Relaxed crystal structures

CsVWO6 (Cc), relaxed in r2SCAN:
{"group": "Ia", "cell": {"a": 7.213, "b": 10.071, "c": 7.267, "beta": 89.05}, "sites": [["Cs", "4a", 0, 0.3807, 0.25], ["V", "4a", 0.0298, 0.7444, 0.0208], ["W", "4a", 0.2444, 0.0197, 0.2424], ["O", "4a", 0.0068, 0.6873, 0.2323], ["O", "4a", -0.0064, 0.0654, 0.2375], ["O", "4a", 0.1829, 0.8745, 0.0526], ["O", "4a", 0.8188, 0.8732, 0.0534], ["O", "4a", 0.1793, 0.8761, 0.4217], ["O", "4a", 0.8128, 0.8716, 0.4242]]}

CsVWO6 (Cc), relaxed in HSEsol:
{"group": "Ia", "cell": {"a": 7.148, "b": 9.937, "c": 7.225, "beta": 88.73}, "sites": [["Cs", "4a", 0, 0.3806, 0.25], ["V", "4a", 0.0282, 0.7451, 0.0156], ["W", "4a", 0.2431, 0.0198, 0.2376], ["O", "4a", 0.0063, 0.6866, 0.2237], ["O", "4a", -0.0071, 0.0663, 0.2307], ["O", "4a", 0.1816, 0.8744, 0.0454], ["O", "4a", 0.8199, 0.8734, 0.0474], ["O", "4a", 0.1774, 0.8758, 0.4129], ["O", "4a", 0.8122, 0.8706, 0.4168]]}

RbVWO6 (Cc), relaxed in r2SCAN:
{"group": "Ia", "cell": {"a": 7.198, "b": 9.937, "c": 7.306, "beta": 88.55}, "sites": [["Rb", "4a", 0, 0.3813, 0.25], ["V", "4a", 0.021, 0.7448, -0.0064], ["W", "4a", 0.2341, 0.02, 0.2155], ["O", "4a", 0.0011, 0.6823, 0.201], ["O", "4a", -0.0141, 0.0689, 0.2068], ["O", "4a", 0.1768, 0.8752, 0.0216], ["O", "4a", 0.8139, 0.8732, 0.0241], ["O", "4a", 0.1714, 0.876, 0.388], ["O", "4a", 0.8044, 0.8696, 0.3943]]}

KVWO6 (Cc), relaxed in r2SCAN:
{"group": "Ia", "cell": {"a": 7.193, "b": 9.2, "c": 8.116, "beta": 89.63}, "sites": [["K", "4a", 0.008, 0.366, 0.28], ["V", "4a", 0.0421, 0.7279, -0.0587], ["W", "4a", 0.2592, 0.0184, 0.1512], ["O", "4a", 0.038, 0.6339, 0.1085], ["O", "4a", 0.0158, 0.0807, 0.1438], ["O", "4a", 0.199, 0.8716, -0.0232], ["O", "4a", 0.8455, 0.8667, -0.0225], ["O", "4a", 0.1995, 0.8683, 0.3064], ["O", "4a", 0.8437, 0.8609, 0.3092]]}

CsVWO6 (Cc), no spin, relaxed in r2SCAN:
{"group": "Ia", "cell": {"a": 7.214, "b": 10.065, "c": 7.271, "beta": 88.97}, "sites": [["Cs", "4a", 0.008, 0.3806, 0.28], ["V", "4a", 0.0367, 0.7446, 0.0501], ["W", "4a", 0.2515, 0.0196, 0.272], ["O", "4a", 0.0138, 0.6872, 0.2612], ["O", "4a", 0.0009, 0.0655, 0.2667], ["O", "4a", 0.1901, 0.8745, 0.0816], ["O", "4a", 0.8264, 0.8733, 0.0827], ["O", "4a", 0.1864, 0.8761, 0.4503], ["O", "4a", 0.8199, 0.8715, 0.4534]]}

RbTaVO5F (Cc), relaxed in r2SCAN:
{"group": "Ia", "cell": {"a": 7.552, "b": 9.759, "c": 7.521, "beta": 91.32}, "sites": [["Rb", "4a", 0.004, 0.3991, 0.26], ["V", "4a", 0.1027, 0.7444, 0.036], ["Ta", "4a", 0.3618, -0.0074, 0.2532], ["O", "4a", 0.1172, 0.676, 0.2337], ["F", "4a", 0.119, 0.0868, 0.2454], ["O", "4a", 0.2918, 0.8733, 0.0634], ["O", "4a", 0.9458, 0.8749, 0.0622], ["O", "4a", 0.2973, 0.8721, 0.4285], ["O", "4a", 0.954, 0.8764, 0.4244]]}

RbTaVO5F (Cc), no spin, relaxed in r2SCAN:
{"group": "Ia", "cell": {"a": 7.289, "b": 9.877, "c": 7.751, "beta": 94.56}, "sites": [["Rb", "4a", 0.004, 0.3673, 0.26], ["V", "4a", 0.0453, 0.7417, -0.0021], ["Ta", "4a", 0.3091, 0.0055, 0.1891], ["O", "4a", 0.063, 0.668, 0.185], ["O", "4a", 0.0626, 0.0726, 0.1937], ["O", "4a", 0.2319, 0.8645, 0.0215], ["O", "4a", 0.8711, 0.8668, 0.0144], ["F", "4a", 0.2655, 0.8733, 0.3886], ["O", "4a", 0.9052, 0.8715, 0.3702]]}

AgVWO6 (Cc), relaxed in r2SCAN:
{"group": "Ia", "cell": {"a": 7.194, "b": 9.181, "c": 8.126, "beta": 92.12}, "sites": [["Ag", "4a", 0.01, 0.4898, 0.31], ["V", "4a", 0.2371, 0.7337, 0.035], ["W", "4a", 0.4806, -0.0038, 0.2476], ["O", "4a", 0.2449, 0.6306, 0.2035], ["O", "4a", -0.0721, 0.1363, 0.3987], ["O", "4a", 0.4253, 0.8679, 0.0615], ["O", "4a", 1.069, 0.8645, 0.0631], ["O", "4a", 0.0807, 0.8663, 0.3918], ["O", "4a", 0.7482, 0.9253, 0.231]]}

KVMoO6 (Cc), relaxed in r2SCAN:
{"group": "Ia", "cell": {"a": 7.299, "b": 9.26, "c": 7.886, "beta": 89.31}, "sites": [["K", "4a", 0.008, 0.3743, 0.28], ["V", "4a", 0.055, 0.7323, -0.0534], ["Mo", "4a", 0.256, 0.0267, 0.1597], ["O", "4a", 0.0467, 0.6452, 0.1241], ["O", "4a", 0.025, 0.0868, 0.1519], ["O", "4a", 0.2055, 0.8749, -0.0207], ["O", "4a", 0.8553, 0.8704, -0.0192], ["O", "4a", 0.2063, 0.8718, 0.3157], ["O", "4a", 0.8509, 0.8613, 0.3195]]}

KVMoO6 (Cc), relaxed in r2SCAN:
{"group": "Ia", "cell": {"a": 7.571, "b": 9.686, "c": 7.269, "beta": 94.1}, "sites": [["K", "4a", 0.008, 0.3867, 0.28], ["V", "4a", 0.1045, 0.7579, 0.0254], ["Mo", "4a", 0.3335, 0.0035, 0.2588], ["O", "4a", 0.1264, 0.6832, 0.2306], ["O", "4a", 0.1258, 0.0838, 0.2435], ["O", "4a", 0.2956, 0.8797, 0.0579], ["O", "4a", 0.9451, 0.8776, 0.0481], ["O", "4a", 0.312, 0.8768, 0.4299], ["O", "4a", 0.9609, 0.8736, 0.4084]]}

KVWO6 (Cc), relaxed in r2SCAN:
{"group": "Ia", "cell": {"a": 7.365, "b": 9.682, "c": 7.422, "beta": 92.41}, "sites": [["K", "4a", 0.008, 0.3811, 0.28], ["V", "4a", 0.1019, 0.7481, 0.0378], ["W", "4a", 0.3406, -0.0005, 0.2589], ["O", "4a", 0.1192, 0.6745, 0.2366], ["O", "4a", 0.1182, 0.0765, 0.2475], ["O", "4a", 0.2963, 0.8742, 0.0672], ["O", "4a", 0.9404, 0.8747, 0.0638], ["O", "4a", 0.3063, 0.8732, 0.4317], ["O", "4a", 0.9509, 0.8733, 0.4195]]}

NaVWO6 (Cc), relaxed in r2SCAN:
{"group": "Ia", "cell": {"a": 7.275, "b": 8.669, "c": 8.334, "beta": 90.76}, "sites": [["Na", "4a", 0.01, 0.3715, 0.315], ["V", "4a", 0.1818, 0.7076, 0.031], ["W", "4a", 0.39, 0.0221, 0.2329], ["O", "4a", 0.1992, 0.5928, 0.1846], ["O", "4a", -0.1591, 0.1428, 0.386], ["O", "4a", 0.3416, 0.8683, 0.0719], ["O", "4a", -0.0034, 0.8539, 0.0829], ["O", "4a", -0.007, 0.8709, 0.4041], ["O", "4a", 0.6608, 0.9027, 0.2356]]}

KNaV2W2O12 (Pc), relaxed in r2SCAN:
{"group": "Pa", "cell": {"a": 7.203, "b": 8.947, "c": 8.283, "beta": 90.53}, "sites": [["K", "2a", 0.9948, 0.3622, 0.2811], ["Na", "2a", 0.3614, 0.8767, 0.7276], ["V", "2a", 0.0443, 0.7178, 0.9399], ["V", "2a", 0.5461, 0.2159, 0.4369], ["W", "2a", 0.2611, 0.02, 0.141], ["W", "2a", 0.7523, 0.524, 0.6469], ["O", "2a", 0.0523, 0.6149, 0.0986], ["O", "2a", 0.5503, 0.1085, 0.5957], ["O", "2a", 0.0207, 0.0829, 0.142], ["O", "2a", 0.5117, 0.5878, 0.642], ["O", "2a", 0.2041, 0.8689, 0.9782], ["O", "2a", 0.6933, 0.3699, 0.4791], ["O", "2a", 0.8525, 0.8611, 0.9793], ["O", "2a", 0.3438, 0.3587, 0.485], ["O", "2a", 0.2065, 0.8661, 0.3025], ["O", "2a", 0.6968, 0.3599, 0.7954], ["O", "2a", 0.851, 0.8593, 0.3025], ["O", "2a", 0.3445, 0.3669, 0.8121]]}

KVWO6 (Cc), relaxed in HSEsol:
{"group": "Ia", "cell": {"a": 7.133, "b": 9.005, "c": 8.188, "beta": 89.54}, "sites": [["K", "4a", 0.008, 0.3639, 0.28], ["V", "4a", 0.0392, 0.7271, -0.0668], ["W", "4a", 0.2579, 0.0177, 0.144], ["O", "4a", 0.0358, 0.6276, 0.092], ["O", "4a", 0.0151, 0.0817, 0.1357], ["O", "4a", 0.1979, 0.87, -0.0294], ["O", "4a", 0.8451, 0.8657, -0.0282], ["O", "4a", 0.1968, 0.8663, 0.2944], ["O", "4a", 0.8436, 0.8594, 0.2975]]}

KVWO6 (Pnma), relaxed in r2SCAN:
{"group": "Pnma", "cell": {"a": 10.743, "b": 6.822, "c": 6.907}, "sites": [["K", "4a", 0, 0, 0], ["V", "4c", 0.1503, 0.25, 0.4727], ["W", "4c", 0.3394, 0.25, 0.0389], ["O", "4c", 0.0283, 0.25, 0.3207], ["O", "4c", 0.1843, 0.25, 0.972], ["O", "4c", 0.2829, 0.25, 0.3451], ["O", "4c", 0.4136, 0.25, 0.8141], ["O", "8d", 0.1467, 0.0274, 0.6008]]}

KVWO6 (P212121), relaxed in r2SCAN:
{"group": "P2_12_12_1", "cell": {"a": 7.219, "b": 9.281, "c": 7.961}, "sites": [["K", "4a", 0.252, 0.607, 0.1263], ["V", "4a", 0.2723, 0.9596, 0.8155], ["W", "4a", 0.4847, 0.2573, 0.0143], ["O", "4a", 0.2671, 0.8743, 0.9914], ["O", "4a", 0.2474, 0.328, -0.0155], ["O", "4a", 0.4308, 0.1019, 0.8519], ["O", "4a", 0.0735, 0.0974, 0.8526], ["O", "4a", 0.4234, 0.1376, 0.1872], ["O", "4a", 0.0715, 0.1392, 0.1859]]}

KVWO6 (Pna21), relaxed in r2SCAN:
{"group": "Pna2_1", "cell": {"a": 7.197, "b": 9.129, "c": 8.24}, "sites": [["K", "4a", 0.9992, 0.6153, 0.387], ["V", "4a", 0.0007, 0.9846, 0.0452], ["W", "4a", 0.2387, 0.2535, 0.2572], ["O", "4a", 0, 0.8844, 0.2054], ["O", "4a", 0.9998, 0.3301, 0.2418], ["O", "4a", 0.1806, 0.1173, 0.0777], ["O", "4a", 0.8238, 0.119, 0.076], ["O", "4a", 0.1765, 0.1143, 0.4048], ["O", "4a", 0.8258, 0.1134, 0.403]]}
